Relaxed structures from a DFT study of these cases:
- an inhibitor layer of 3-hexyne (bound by hexyne + H* → C6H11*) on amorphous SiO2 with 4.1 OH per nm²
- a full inhibitor layer of 3-hexyne (bound by hexyne + H* → C6H11*) on amorphous SiO2 with 4.1 OH per nm²

They can include metastable forms and reference structures, such as a clean host or a free molecule. Learned potentials proposed many of the starting structures, and made any amorphous part.

A slab (C24H52O60Si29), relaxed in r2SCAN+rVV10 with the first 34 atoms held:
165
Lattice="12.0481 0 0 -0.1842 12.0409 0 0 0 30" pbc="T T F"
H 6.495 8.504 6
H 1.397 2.37 6.221
H 5.891 4.253 6.189
H 11.44 11.547 6.235
O 0.269 11.591 6.618
O 0.771 2.226 6.933
O 8.161 3.645 7.092
H 10.633 4.226 7.212
Si 6.606 3.958 7.436
Si 6.571 8.685 7.449
Si 0.771 0.764 7.654
O 7.192 10.182 7.744
H 2.94 4.14 7.884
Si 9.444 3.98 8.027
O 5.941 2.668 8.148
O 7.549 7.546 8.092
O 5.076 8.57 8.086
O 2.237 0.405 8.21
O 6.488 5.182 8.481
O 9.145 0.083 8.704
O 11.695 0.874 8.784
O 9.067 5.368 8.81
O 3.884 10.753 8.875
O 9.703 2.679 8.951
Si 7.654 6.183 8.968
Si 7.948 10.878 9.001
Si 3.326 0.06 9.346
Si 10.2 1.178 9.301
Si 4.285 9.267 9.312
O 8.806 9.659 9.647
O 2.968 8.441 9.835
O 6.863 11.426 10.101
O 5.329 9.28 10.562
O 2.308 11.819 10.685
Si 3.004 4.292 9.327
O 3.015 5.888 9.458
O 4.469 1.162 9.66
Si 5.355 2.516 9.656
O 4.367 3.739 9.992
O 1.787 3.59 10.14
O 7.321 6.454 10.521
Si 2.86 7.02 10.565
O 6.538 2.641 10.757
O 10.336 1.094 10.906
Si 9.187 9.486 11.224
O 1.407 6.792 11.257
O 10.66 10.037 11.531
O 11.723 3.266 11.562
O 4.141 7.031 11.573
Si 1.289 3.304 11.657
O 9.023 7.969 11.734
Si 7.095 11.493 11.716
O 9.032 3.177 11.756
Si 10.436 2.36 11.927
Si 4.992 8.39 11.92
Si 7.586 2.464 11.975
Si 7.695 7.068 11.963
Si 1.995 0.279 12.129
O 7.909 0.885 12.061
O 8.163 10.366 12.098
O 1.956 1.915 12.21
O 0.314 11.806 12.372
O 6.428 7.944 12.514
O 1.698 4.574 12.619
Si 1.171 6.121 12.715
O 5.858 11.296 12.746
Si 11.383 10.626 12.849
O 4.014 9.228 12.897
O 8.024 5.913 13.028
O 2.745 11.588 13.236
O 11.714 6.114 13.324
O 10.71 1.827 13.418
O 7.016 2.875 13.433
O 0.175 9.36 13.416
H 5.746 5.534 13.657
O 1.933 7.186 13.698
O 10.363 11.296 13.938
H 3.695 4.232 13.969
Si 3.36 10.265 13.957
H 4.469 6.583 14.239
Si 1.126 8.458 14.367
Si 5.885 11.397 14.391
Si 10.189 0.753 14.509
C 5.126 5.757 14.523
O 9.165 4.168 14.632
Si 8.513 5.654 14.552
H 1.122 0.277 14.826
O 6.082 0.898 14.837
O 8.64 1.112 14.784
Si 7.277 1.995 14.792
C 4.269 4.534 14.846
H 2.459 2.37 14.948
Si 11.298 6.433 14.886
O 9.717 6.7 14.932
O 2.267 9.479 14.88
O 7.143 10.543 14.944
H 0.731 2.738 14.995
O 4.508 10.771 14.954
H 4.891 3.697 15.156
H 9.882 4.067 15.272
O 0.119 7.72 15.413
H 8.364 8.573 15.433
C 1.55 2.261 15.539
O 7.331 5.892 15.614
H 3.569 4.746 15.659
C 5.987 6.188 15.675
C 1.24 0.784 15.789
O 11.562 5.141 15.845
O 10.891 1.008 15.943
O 7.054 2.975 16.045
H 0.403 4.811 15.992
H 3.542 7.161 16.099
H 10.221 10.046 16.22
H 2.084 0.303 16.285
C 7.39 10.231 16.272
C 8.294 9.052 16.407
H 1.697 2.78 16.491
C -0.007 0.577 16.579
H 4.557 2.233 16.768
C 5.524 6.76 16.79
C 9.688 9.401 16.921
C 4.099 7.138 17.041
H 7.835 8.324 17.08
H 10.282 8.499 17.065
H 4.446 9.279 17.15
H 6.256 11.798 17.091
H 9.097 2.024 17.235
C 6.875 10.927 17.289
C 7.174 2.781 17.412
H 6.233 6.959 17.589
H 3.609 6.374 17.663
C 3.982 8.49 17.743
C 11.929 0.11 17.822
C 4.725 2.344 17.84
H 5.724 4.254 17.774
C 8.302 2.29 17.927
H 2.937 8.757 17.914
H 9.637 9.922 17.876
C 5.94 3.236 18.119
H 10.92 0.053 18.226
H 0.56 9.552 18.21
H 1.768 11.767 18.218
H 4.862 1.346 18.259
H 3.825 2.776 18.282
H 4.485 8.461 18.714
C 7.084 10.571 18.732
C 0.795 11.654 18.702
H 7.106 9.481 18.846
C 0.583 10.19 19.096
H 8.064 10.921 19.082
H 10.727 2.572 19.155
H 6.126 3.29 19.193
H 5.011 10.87 19.304
C 8.622 2.093 19.373
H 1.018 0.222 19.613
H 6.244 0.215 19.62
H 8.792 1.026 19.565
H 9.73 3.94 19.649
H 11.68 10.062 19.618
C 6.01 11.165 19.636
C 9.879 2.867 19.778
H 1.38 9.84 19.755
H 7.783 2.385 20.008
H 6.135 10.84 20.67
H 10.143 2.678 20.821
